Relaxed surfaces of RbBa4Nb13O22 (I4mm)

Miller indices refer to the conventional cell with roughly a = 4.2 Å, c = 62.6 Å. A slab's termination, or an adsorbate's site, needn't be the most stable one. Unless it was free, the lattice is the bulk crystal's, which may come from another functional.

A (001) slab (4 Ba, 13 Nb, 22 O and 1 Rb atoms), relaxed in r2SCAN with the first 25 atoms held:
40
Lattice="4.1775 0 0 0 4.1775 0 0 0 44.6397" pbc="T T F"
Nb 0 0 14.111
O 2.089 0 14.195
O 0 2.089 14.195
O 0 0 16.199
Ba 2.089 2.089 16.198
O 2.089 0 18.199
O 0 2.089 18.199
Nb 0 0 18.284
Nb 2.089 0 20.315
Nb 0 2.089 20.315
O 2.089 2.089 20.313
Nb 0 0 22.344
O 2.089 0 22.429
O 0 2.089 22.429
O 0 0 24.428
Ba 2.089 2.089 24.439
O 2.089 0 26.432
O 0 2.089 26.432
Nb 0 0 26.516
O 2.089 2.089 28.53
Nb 2.089 0 28.561
Nb 0 2.089 28.561
Nb 0 0 30.616
O 2.089 0 30.63
O 0 2.089 30.63
O 0 0 7.98
Ba 2.089 2.089 8.107
Nb 0 0 10.03
O 2.089 0 9.953
O 0 2.089 9.953
Nb 2.089 0 12.087
Nb 0 2.089 12.087
O 2.089 2.089 12.073
Rb 2.089 2.089 32.63
O 0 0 32.743
Nb 0 0 34.674
O 2.089 0 34.777
O 0 2.089 34.777
Ba 2.089 2.089 36.539
O 0 0 36.649

A (101) slab (12 Ba, 39 Nb, 66 O and 3 Rb atoms), relaxed in r2SCAN with the first 44 atoms held:
120
Lattice="4.1775 0 0 -2.0887 31.3544 0 0 0 28.2629" pbc="T T F"
O 0 10.159 11.843
Rb 2.089 12.165 11.977
O 0 14.287 12.118
Ba 2.089 16.079 12.238
O 2.089 18.744 12.416
O 0 20.752 12.55
Nb 2.089 20.826 12.555
Nb 0 22.868 12.691
Nb 2.089 24.891 12.826
O 0 24.976 12.832
O 2.089 26.975 12.965
O 0 28.97 13.099
Nb 2.089 29.055 13.104
Nb 0 31.082 13.239
Nb 0 1.752 13.375
O 2.089 1.837 13.38
O 0 3.832 13.514
O 2.089 5.832 13.647
Nb 0 5.915 13.653
Nb 2.089 7.955 13.789
Nb 0 10.005 13.926
O 2.089 10.019 13.927
O 0 12.132 14.068
Nb 0 14.043 14.195
O 2.089 14.148 14.202
O 0 16.066 14.33
Ba 0 18.721 14.508
O 2.089 20.613 14.634
O 0 22.726 14.775
Nb 2.089 22.729 14.775
O 2.089 24.837 14.916
Ba 0 26.835 15.049
O 2.089 28.831 15.183
O 0 30.941 15.323
Nb 2.089 30.942 15.324
O 0 1.698 15.464
Ba 2.089 3.703 15.598
O 0 5.692 15.731
Nb 0 7.816 15.873
O 2.089 7.786 15.871
O 0 9.88 16.011
Rb 2.089 11.887 16.145
O 0 14.009 16.286
Ba 2.089 15.801 16.406
O 0 14.755 8.195
Ba 2.089 16.285 8.232
O 0 21.079 8.194
O 2.089 19.041 8.532
Nb 2.089 21.009 8.472
Nb 0 23.148 8.549
O 0 25.239 8.472
Nb 2.089 25.201 8.71
O 0 29.293 8.747
O 2.089 27.248 8.896
O 2.089 2.087 9.01
Nb 2.089 29.304 8.986
Nb 2.089 -0.001 9.103
Nb 0 2.056 9.259
O 2.089 6.148 9.286
O 0 4.096 9.459
Nb 0 6.159 9.537
O 2.089 10.267 9.502
Nb 2.089 8.211 9.662
Nb 0 10.275 9.874
O 0 12.331 9.938
Nb 0 14.255 9.991
O 2.089 14.412 10.083
O 0 16.383 10.285
Ba 0 18.935 10.369
O 2.089 20.931 10.445
Nb 2.089 23.03 10.508
O 0 23.014 10.559
O 2.089 25.132 10.702
Ba 0 27.12 10.825
O 2.089 29.116 10.97
O 0 31.222 11.112
Nb 2.089 31.227 11.057
O 0 1.975 11.25
Ba 2.089 3.975 11.379
O 0 5.96 11.521
Nb 0 8.07 11.625
O 2.089 8.056 11.664
O 2.089 18.431 16.731
O 0 20.466 16.701
Nb 2.089 20.577 16.794
Nb 0 22.581 16.936
O 0 24.697 16.985
Nb 2.089 24.584 17.069
O 2.089 26.685 17.226
O 0 28.685 17.247
Nb 2.089 28.79 17.348
O 2.089 1.558 17.53
Nb 0 30.794 17.487
Nb 0 1.446 17.615
O 0 3.537 17.751
O 2.089 5.542 17.775
Nb 0 5.635 17.873
Nb 2.089 7.671 18.023
O 2.089 9.758 18.102
Nb 0 9.713 18.208
Nb 0 13.855 18.183
O 2.089 13.861 18.28
O 0 15.751 18.498
O 0 11.957 18.578
Ba 0 18.527 18.584
O 2.089 20.33 18.799
Nb 2.089 22.459 18.868
O 0 22.429 18.988
O 2.089 24.543 19.071
Ba 0 26.571 19.097
O 2.089 28.553 19.332
Nb 2.089 30.664 19.412
O 0 30.655 19.533
O 0 1.41 19.61
Ba 2.089 3.433 19.643
O 0 5.385 19.853
Nb 0 7.508 19.925
O 2.089 7.475 20.06
O 0 9.54 20.169
Rb 2.089 11.385 20.453

A (101) slab (12 Ba, 39 Nb, 66 O and 3 Rb atoms), relaxed in r2SCAN with the first 42 atoms held:
120
Lattice="4.1775 0 0 -2.0887 31.3544 0 0 0 28.2266" pbc="T T F"
Ba 2.089 15.801 11.94
O 2.089 18.466 12.118
O 0 20.474 12.252
Nb 2.089 20.548 12.257
Nb 0 22.59 12.393
Nb 2.089 24.613 12.529
O 0 24.698 12.534
O 2.089 26.697 12.668
O 0 28.692 12.801
Nb 2.089 28.777 12.807
Nb 0 30.803 12.942
Nb 0 1.474 13.077
O 2.089 1.559 13.083
O 0 3.553 13.216
O 2.089 5.553 13.349
Nb 0 5.636 13.355
Nb 2.089 7.677 13.491
Nb 0 9.727 13.628
O 2.089 9.741 13.629
O 0 11.853 13.77
Nb 0 13.764 13.898
O 2.089 13.87 13.905
O 0 15.788 14.033
Ba 0 18.443 14.21
O 2.089 20.335 14.336
O 0 22.448 14.477
Nb 2.089 22.451 14.478
O 2.089 24.558 14.618
Ba 0 26.557 14.752
O 2.089 28.553 14.885
O 0 30.662 15.026
Nb 2.089 30.664 15.026
O 0 1.42 15.167
Ba 2.089 3.425 15.301
O 0 5.414 15.434
Nb 0 7.538 15.575
O 2.089 7.507 15.573
O 0 9.602 15.713
Rb 2.089 11.609 15.847
O 0 13.73 15.989
Ba 2.089 15.522 16.108
O 2.089 18.188 16.286
O 0 20.962 7.814
O 2.089 18.98 8.205
Nb 2.089 20.861 8.153
O 0 25.057 8.204
Nb 0 22.982 8.282
Nb 2.089 24.979 8.423
O 0 29.047 8.435
O 2.089 27.018 8.599
O 2.089 1.828 8.719
Nb 2.089 29.057 8.684
Nb 0 31.098 8.811
Nb 0 1.787 8.964
O 2.089 5.861 8.992
O 2.089 9.974 9.143
O 0 3.824 9.164
Nb 0 5.879 9.242
Nb 2.089 7.923 9.352
Nb 0 10.002 9.513
O 0 12.053 9.534
Ba 0 18.489 9.741
O 2.089 14.008 9.894
Nb 0 13.969 9.966
O 0 15.88 9.99
O 2.089 20.716 10.133
Nb 2.089 22.799 10.233
O 0 22.79 10.28
O 2.089 24.904 10.423
Ba 0 26.863 10.537
O 2.089 28.852 10.669
O 0 30.955 10.818
Nb 2.089 30.96 10.763
O 0 1.707 10.956
Ba 2.089 3.7 11.086
O 0 5.69 11.227
Nb 0 7.807 11.313
O 2.089 7.791 11.359
O 0 9.898 11.474
Rb 2.089 11.831 11.701
O 0 13.889 11.859
O 0 20.214 16.377
Nb 2.089 20.307 16.453
Nb 0 22.317 16.633
O 0 24.432 16.685
Nb 2.089 24.313 16.773
O 2.089 26.41 16.928
O 0 28.405 16.949
Nb 2.089 28.51 17.05
O 2.089 1.276 17.233
Nb 0 30.512 17.189
Nb 0 1.163 17.317
O 0 3.248 17.453
O 2.089 5.238 17.477
Nb 0 5.343 17.576
Nb 2.089 7.362 17.728
O 2.089 9.438 17.787
Nb 0 9.395 17.851
O 0 11.553 17.966
Nb 0 13.433 18.032
O 2.089 13.577 18.038
O 0 15.595 18.19
Ba 0 18.336 18.273
O 2.089 20.064 18.45
Nb 2.089 22.195 18.56
O 0 22.15 18.68
O 2.089 24.274 18.776
Ba 0 26.296 18.81
O 2.089 28.272 19.035
Nb 2.089 30.381 19.115
O 0 30.373 19.235
O 0 1.124 19.313
Ba 2.089 3.133 19.355
O 0 5.063 19.578
Nb 0 7.148 19.635
O 2.089 7.156 19.764
O 0 9.212 19.799
O 0 13.554 19.981
Ba 2.089 15.047 20.121
Rb 2.089 11.074 20.165

A (103) slab (12 Ba, 39 Nb, 66 O and 3 Rb atoms), relaxed in r2SCAN with the first 45 atoms held:
120
Lattice="4.1775 0 0 -2.0887 31.9061 0 0 0 28.1727" pbc="T T F"
Nb 0 0.355 12.014
O 2.089 0.438 12.031
Rb 2.089 10.861 11.988
O 0 21.786 12.046
Nb 2.089 21.789 12.047
O 0 2.398 12.423
O 0 12.946 12.406
O 2.089 23.86 12.461
Nb 0 4.445 12.833
O 2.089 4.363 12.817
Ba 2.089 14.707 12.758
Ba 0 25.824 12.855
Nb 2.089 6.45 13.235
O 2.089 27.786 13.248
O 2.089 17.326 13.283
Nb 0 8.465 13.638
O 2.089 8.479 13.641
O 0 19.3 13.678
Nb 2.089 19.372 13.693
O 0 29.859 13.663
Nb 2.089 29.86 13.663
O 0 0.028 14.079
O 0 10.554 14.057
Nb 0 21.379 14.095
Nb 0 12.432 14.433
Ba 2.089 1.998 14.473
O 2.089 12.536 14.454
Nb 2.089 23.367 14.493
O 0 23.45 14.51
O 0 14.421 14.831
O 0 3.953 14.865
O 2.089 25.415 14.903
Nb 0 6.04 15.283
O 2.089 6.01 15.277
O 0 27.375 15.296
Nb 2.089 27.459 15.312
Ba 0 17.03 15.354
O 0 8.069 15.689
O 2.089 18.889 15.726
Nb 0 29.45 15.711
Rb 2.089 10.04 16.084
O 0 20.966 16.142
Nb 2.089 20.968 16.143
Nb 2.089 31.44 16.11
O 0 31.524 16.127
O 0 22.672 7.868
Nb 2.089 22.846 8.048
O 2.089 24.761 8.381
O 0 3.413 8.466
O 2.089 5.405 8.497
O 0 13.945 8.567
Nb 0 5.226 8.805
Ba 2.089 15.438 8.778
Ba 0 26.683 8.904
Nb 2.089 7.352 9.207
O 2.089 28.554 9.166
O 2.089 9.402 9.292
O 2.089 18.089 9.39
O 0 30.648 9.54
Nb 0 9.32 9.641
O 0 20.065 9.647
Nb 2.089 20.005 9.677
Nb 2.089 30.579 9.66
Nb 0 22.172 9.88
O 0 0.715 10.048
Ba 2.089 2.474 9.973
O 0 11.334 9.971
Nb 0 13.227 10.292
O 2.089 13.364 10.4
O 0 24.246 10.436
Nb 2.089 24.172 10.37
O 0 4.845 10.737
O 2.089 26.228 10.764
O 0 15.264 10.871
Nb 0 6.91 11.137
O 2.089 6.882 11.156
O 0 28.169 11.231
Nb 2.089 28.3 11.181
Ba 0 17.778 11.308
O 0 8.959 11.569
O 2.089 19.733 11.646
Nb 0 30.271 11.554
O 0 12.083 16.462
O 0 1.556 16.577
O 2.089 23.053 16.588
Ba 2.089 13.955 16.805
O 2.089 3.549 16.872
Nb 0 3.645 16.964
Ba 0 25.001 16.994
O 2.089 16.513 17.25
Nb 2.089 5.627 17.396
O 2.089 26.979 17.372
O 2.089 7.682 17.748
Nb 0 7.62 17.843
O 0 28.993 17.778
Nb 2.089 29.037 17.848
O 0 18.5 17.88
Nb 2.089 18.514 17.927
Nb 0 20.594 18.106
Nb 0 11.737 18.327
O 2.089 31.131 18.324
O 2.089 11.745 18.428
Ba 2.089 1.347 18.49
O 0 9.811 18.502
Nb 2.089 22.576 18.511
O 0 22.553 18.774
O 0 3.118 18.906
O 0 13.594 18.855
O 2.089 24.6 18.893
Nb 0 5.224 19.266
Nb 2.089 26.587 19.335
O 2.089 5.154 19.39
Ba 0 16.239 19.374
O 0 26.492 19.522
O 2.089 17.773 19.653
Nb 0 28.546 19.739
O 0 7.195 19.771
Nb 2.089 30.321 20.183
Rb 2.089 8.999 20.287
O 0 30.473 20.551

A (103) slab (12 Ba, 39 Nb, 66 O and 3 Rb atoms), relaxed in r2SCAN with the first 48 atoms held:
120
Lattice="4.1775 0 0 -2.0887 31.9061 0 0 0 27.8293" pbc="T T F"
Rb 2.089 11.681 11.628
Nb 0 1.175 11.654
O 2.089 1.258 11.671
O 0 22.607 11.687
Nb 2.089 22.609 11.687
O 0 13.766 12.046
O 0 3.219 12.064
O 2.089 24.681 12.102
Ba 2.089 15.527 12.399
O 2.089 5.184 12.457
Nb 0 5.265 12.474
Ba 0 26.645 12.495
Nb 2.089 7.271 12.875
O 2.089 18.147 12.923
O 2.089 28.606 12.888
Nb 0 9.286 13.279
O 2.089 9.299 13.282
O 0 20.12 13.319
Nb 2.089 20.193 13.333
O 0 30.679 13.303
Nb 2.089 30.681 13.304
O 0 0.848 13.719
O 0 11.375 13.697
Nb 0 22.199 13.735
Ba 2.089 2.819 14.114
Nb 0 13.253 14.073
O 2.089 13.356 14.094
Nb 2.089 24.187 14.133
O 0 24.27 14.15
O 0 4.774 14.505
O 0 15.241 14.472
O 2.089 26.235 14.544
O 2.089 6.831 14.917
Nb 0 6.861 14.923
O 0 28.196 14.936
Ba 0 17.851 14.994
Nb 2.089 28.279 14.953
O 0 8.889 15.33
O 2.089 19.71 15.367
Nb 0 30.271 15.352
Rb 2.089 10.861 15.725
Nb 0 0.355 15.75
O 2.089 0.438 15.767
O 0 21.786 15.783
Nb 2.089 21.789 15.783
O 0 12.946 16.142
O 0 2.398 16.16
O 2.089 23.86 16.198
O 0 4.235 8.11
O 2.089 6.229 8.141
O 2.089 25.747 8.125
O 0 14.787 8.214
Nb 0 6.048 8.447
Ba 2.089 16.286 8.435
Ba 0 27.544 8.466
Nb 2.089 8.177 8.849
O 2.089 29.359 8.816
O 2.089 10.228 8.937
O 2.089 18.941 9.097
O 0 20.981 9.059
O 0 31.456 9.179
Nb 0 10.143 9.281
Nb 2.089 20.901 9.339
Nb 2.089 31.392 9.305
Ba 2.089 3.29 9.613
O 0 12.164 9.607
O 0 1.529 9.686
Nb 0 22.96 9.719
Nb 2.089 25.086 9.824
Nb 0 14.053 9.93
O 0 25.047 9.899
O 2.089 14.194 10.041
O 0 5.669 10.379
O 0 16.094 10.523
O 2.089 27.011 10.529
Nb 0 7.734 10.779
O 2.089 7.705 10.797
Nb 2.089 29.103 10.833
Ba 0 18.599 10.919
O 0 28.986 10.872
O 0 9.783 11.209
Nb 0 31.086 11.194
O 2.089 20.531 11.266
O 2.089 4.374 16.51
Ba 2.089 14.753 16.457
Nb 0 4.468 16.594
Ba 0 25.831 16.609
Nb 2.089 6.449 17.035
O 2.089 27.806 17.022
O 2.089 17.288 17.093
O 2.089 8.504 17.391
O 0 19.309 17.388
O 0 29.826 17.417
Nb 0 8.437 17.484
Nb 2.089 19.393 17.452
Nb 2.089 29.869 17.488
Nb 0 21.395 17.944
O 0 0.061 17.955
Nb 0 12.571 17.998
Ba 2.089 2.174 18.12
O 2.089 12.581 18.099
O 0 10.647 18.152
O 0 23.484 18.19
Nb 2.089 23.491 18.173
O 0 3.933 18.535
O 0 14.438 18.527
O 2.089 25.439 18.597
Nb 0 6.045 18.906
Ba 0 17.064 18.95
O 2.089 5.972 19.029
Nb 2.089 27.456 18.996
O 0 27.341 19.185
O 0 8.015 19.414
Nb 0 29.393 19.38
O 2.089 18.781 19.458
Nb 2.089 20.728 19.767
Nb 2.089 31.165 19.821
Rb 2.089 9.811 19.93
O 0 20.866 19.954
O 0 31.322 20.187

A (118) slab (16 Ba, 52 Nb, 88 O and 4 Rb atoms), relaxed in r2SCAN with the first 67 atoms held:
160
Lattice="5.9078 0 0 2.9539 33.4416 0 0 0 27.3585" pbc="T T F"
O 1.477 2.076 11.639
O 4.431 2.076 11.639
Nb 2.954 31.171 11.577
Nb 2.954 6.511 11.736
O 1.477 10.917 11.821
O 4.431 10.917 11.821
O 2.954 15.618 12.017
Ba 5.908 15.727 12.059
Nb 4.431 20.006 12.096
Nb 7.385 20.006 12.096
Ba 2.954 24.378 12.168
O 5.908 24.378 12.169
Nb 4.431 28.75 12.241
Nb 7.385 28.75 12.241
O 2.954 33.12 12.313
Ba 5.908 33.131 12.317
Nb 1.477 4.067 12.391
Nb 4.431 4.067 12.391
Rb 5.908 8.405 12.451
O 2.954 8.504 12.489
Nb 2.954 17.57 12.755
O 4.431 21.982 12.842
O 7.385 21.982 12.842
Nb 5.908 26.328 12.905
O 4.431 30.728 12.988
O 7.385 30.728 12.988
Nb 5.908 1.632 13.05
O 1.477 6.002 13.122
O 4.431 6.002 13.122
Nb 2.954 10.296 13.165
O 5.908 19.481 13.477
O 2.954 28.227 13.622
O 2.954 3.516 13.762
Ba 5.908 12.075 13.837
O 2.954 12.193 13.882
O 4.431 16.978 14.11
O 7.385 16.978 14.11
Nb 2.954 21.381 14.194
O 4.431 25.727 14.257
O 7.385 25.727 14.257
Nb 5.908 30.127 14.34
O 1.477 1.032 14.403
O 4.431 1.032 14.403
Nb 5.908 5.467 14.499
O 1.477 9.873 14.584
O 4.431 9.873 14.584
O 5.908 14.574 14.781
Ba 2.954 14.683 14.822
Nb 4.431 18.962 14.859
Nb 7.385 18.962 14.859
O 2.954 23.335 14.932
Ba 5.908 23.334 14.932
Nb 4.431 27.707 15.004
Nb 7.385 27.707 15.004
Ba 2.954 32.087 15.08
O 5.908 32.077 15.076
Nb 1.477 3.023 15.155
Nb 4.431 3.023 15.155
Rb 2.954 7.362 15.215
O 5.908 7.461 15.252
Nb 5.908 16.526 15.518
O 4.431 20.938 15.606
O 7.385 20.938 15.606
Nb 2.954 25.285 15.669
Nb 2.954 0.588 15.814
O 4.431 29.685 15.752
O 7.385 29.685 15.752
O 5.908 21.458 8.005
O 2.954 30.304 8.159
Ba 5.908 14.12 8.366
O 4.445 19.011 8.695
O 7.37 19.011 8.695
O 4.435 27.847 8.831
O 7.38 27.847 8.831
O 1.469 3.219 8.93
O 4.439 3.219 8.93
Nb 2.954 23.523 9.082
Rb 2.954 9.817 9.209
Nb 4.514 20.919 9.232
Nb 7.301 20.919 9.232
O 2.954 25.414 9.169
Nb 5.908 32.329 9.236
O 2.954 0.782 9.268
O 1.355 12.176 9.261
O 4.553 12.176 9.261
Ba 2.954 17.045 9.256
Ba 5.908 25.819 9.299
Ba 5.908 1.139 9.443
Nb 5.908 7.681 9.416
O 5.908 9.57 9.432
O 5.908 16.493 9.432
Nb 4.352 29.736 9.373
Nb 7.464 29.736 9.373
Nb 1.491 5.024 9.605
Nb 4.416 5.024 9.605
Nb 5.908 18.548 9.945
O 4.476 23.004 10.07
O 7.34 23.004 10.07
Nb 2.954 27.441 10.082
Nb 2.954 2.78 10.231
O 4.388 31.81 10.233
O 7.428 31.81 10.233
O 1.533 7.124 10.332
O 4.375 7.124 10.332
Nb 5.908 11.52 10.395
O 2.954 20.505 10.701
O 5.908 29.296 10.857
O 5.908 4.634 11.003
Ba 2.954 13.113 11.163
O 5.908 13.269 11.317
O 4.418 18.014 11.38
O 7.398 18.014 11.38
Nb 5.908 22.393 11.426
O 4.432 26.757 11.494
O 7.384 26.757 11.494
O 1.478 4.983 15.829
O 4.429 4.983 15.829
Nb 5.908 9.285 15.876
O 2.954 18.388 16.24
O 5.908 27.129 16.387
O 5.908 2.451 16.525
Ba 2.954 11.142 16.516
O 5.908 11.303 16.454
O 1.476 15.895 16.846
O 4.432 15.895 16.846
Nb 5.908 20.244 17.018
O 4.408 24.646 17.012
O 7.407 24.646 17.012
Nb 2.954 28.977 17.165
O 4.472 33.395 17.167
O 7.343 33.395 17.167
Nb 2.954 4.423 17.258
O 1.483 8.983 17.3
O 4.425 8.983 17.3
Ba 5.908 13.582 17.51
Nb 4.446 17.983 17.661
Nb 7.37 17.983 17.661
O 2.954 13.602 17.821
Ba 2.954 21.902 17.817
Nb 4.415 26.736 17.807
Nb 7.4 26.736 17.807
O 5.908 22.283 17.918
Nb 1.56 2.07 18.011
Nb 4.348 2.07 18.011
O 2.954 6.374 18.045
Nb 2.954 15.535 18.039
Ba 5.908 30.627 17.952
Nb 5.908 24.201 18.083
O 2.954 30.981 18.11
Nb 2.954 32.874 18.153
Nb 2.954 8.214 18.273
O 4.426 19.811 18.306
O 7.389 19.811 18.306
O 1.527 3.911 18.54
O 4.381 3.911 18.54
O 4.439 28.553 18.461
O 7.376 28.553 18.461
O 2.954 1.469 19.213
Rb 5.908 6.015 19.205
O 2.954 8.655 19.958

A (116) slab (16 Ba, 52 Nb, 88 O and 4 Rb atoms), relaxed in r2SCAN with the first 65 atoms held:
160
Lattice="5.9078 0 0 0 32.5156 0 0 0 28.4692" pbc="T T F"
O 2.954 19.768 11.993
Nb 1.477 4.317 12.221
Nb 4.431 4.317 12.221
O 1.477 26.057 12.239
O 4.431 26.057 12.239
Nb 0 10.589 12.463
Nb 0 21.721 12.546
Ba 0 32.464 12.519
O 2.954 32.454 12.516
O 1.477 6.307 12.785
O 4.431 6.307 12.785
O 1.477 17.328 12.837
O 4.431 17.328 12.837
Nb 1.477 28.093 12.816
Nb 4.431 28.093 12.816
Ba 2.954 12.419 12.981
O 0 12.54 13.016
Nb 2.954 1.947 13.085
O 0 23.731 13.116
Ba 2.954 23.73 13.115
Nb 1.477 19.368 13.415
Nb 4.431 19.368 13.415
O 1.477 30.128 13.392
O 4.431 30.128 13.392
O 0 3.885 13.634
O 2.954 14.989 13.709
Ba 0 15.101 13.741
Nb 0 25.737 13.684
O 1.477 10.288 13.913
O 4.431 10.288 13.913
O 1.477 21.4 13.99
O 4.431 21.4 13.99
Nb 2.954 5.891 14.203
O 2.954 27.689 14.237
Nb 2.954 16.997 14.278
O 1.477 1.464 14.483
O 4.431 1.464 14.483
Rb 0 7.84 14.754
O 2.954 7.941 14.783
O 0 18.963 14.835
Nb 0 29.643 14.79
Nb 1.477 3.512 15.064
Nb 4.431 3.512 15.064
O 1.477 25.252 15.082
O 4.431 25.252 15.082
Nb 2.954 9.784 15.305
Nb 2.954 20.916 15.388
O 0 31.649 15.358
Ba 2.954 31.659 15.361
O 1.477 5.502 15.627
O 4.431 5.502 15.627
O 1.477 16.523 15.679
O 4.431 16.523 15.679
Nb 1.477 27.288 15.658
Nb 4.431 27.288 15.658
Ba 0 11.614 15.823
Nb 0 1.141 15.927
O 2.954 11.735 15.858
Ba 0 22.925 15.957
O 2.954 22.926 15.958
O 1.477 29.323 16.234
O 4.431 29.323 16.234
Nb 1.477 18.563 16.257
Nb 4.431 18.563 16.257
O 2.954 3.08 16.476
Rb 0 7.232 6.167
O 0 5.486 7.992
O 2.954 9.729 8.565
O 1.477 3.168 8.912
O 4.431 3.168 8.912
Nb 2.954 7.795 9.014
Nb 1.408 5.097 9.315
Nb 4.5 5.097 9.315
O 0 0.711 9.434
O 2.954 13.035 9.447
O 1.468 26.915 9.445
O 4.44 26.915 9.445
Ba 2.954 1.144 9.55
Nb 0 31.314 9.465
Nb 2.954 11.214 9.803
Nb 1.498 28.782 9.941
Nb 4.41 28.782 9.941
O 1.45 7.215 9.972
O 4.458 7.215 9.972
O 1.462 18.16 10.039
O 4.446 18.16 10.039
Nb 2.954 22.545 10.042
O 2.954 24.474 10.058
Ba 0 24.869 10.144
Nb 0 2.83 10.186
Ba 0 13.361 10.226
Nb 1.451 20.035 10.542
Nb 4.457 20.035 10.542
O 1.506 30.94 10.547
O 4.402 30.94 10.547
O 2.954 4.734 10.795
Ba 2.954 16.203 10.757
Nb 2.954 26.603 10.774
O 1.49 11.14 11.023
O 4.418 11.14 11.023
O 0 15.662 11.009
O 1.456 22.2 11.149
O 4.452 22.2 11.149
Nb 0 6.687 11.379
Nb 0 17.809 11.408
O 0 28.536 11.388
O 1.487 2.253 11.636
O 4.421 2.253 11.636
O 0 8.789 11.92
Nb 2.954 30.431 11.956
Rb 2.954 8.618 12.146
Ba 2.954 14.243 16.322
O 0 14.19 16.501
Nb 2.954 24.95 16.525
O 1.516 9.577 16.629
O 4.392 9.577 16.629
O 1.48 20.6 16.846
O 4.427 20.6 16.846
Nb 0 5.365 17.11
Nb 0 16.183 17.093
O 0 26.87 17.085
O 1.493 0.604 17.291
O 4.415 0.604 17.291
O 0 7.162 17.535
O 2.954 18.093 17.677
Nb 2.954 28.828 17.709
Nb 1.515 2.708 17.883
Nb 4.393 2.708 17.883
O 1.514 24.437 17.915
O 4.394 24.437 17.915
Nb 0 9.118 18.281
Nb 0 20.016 18.305
Ba 0 30.543 18.297
O 2.954 30.901 18.334
O 1.309 4.565 18.353
O 4.599 4.565 18.353
Nb 2.954 0.369 18.535
O 0 11.171 18.47
O 1.41 15.606 18.482
O 4.498 15.606 18.482
Ba 2.954 10.712 18.627
Nb 1.556 26.579 18.6
Nb 4.352 26.579 18.6
Ba 2.954 21.68 18.969
Nb 0 23.995 18.954
O 1.469 28.507 18.973
O 4.439 28.507 18.973
O 0 22.107 19.085
Nb 1.389 17.768 19.182
Nb 4.519 17.768 19.182
O 1.406 8.883 19.385
O 4.502 8.883 19.385
Rb 2.954 6.612 19.464
Ba 0 13.338 19.523
Nb 2.954 15.196 19.536
O 1.48 19.685 19.586
O 4.428 19.685 19.586
O 2.954 26.116 19.857
O 0 17.256 20.442
O 2.954 13.717 20.59
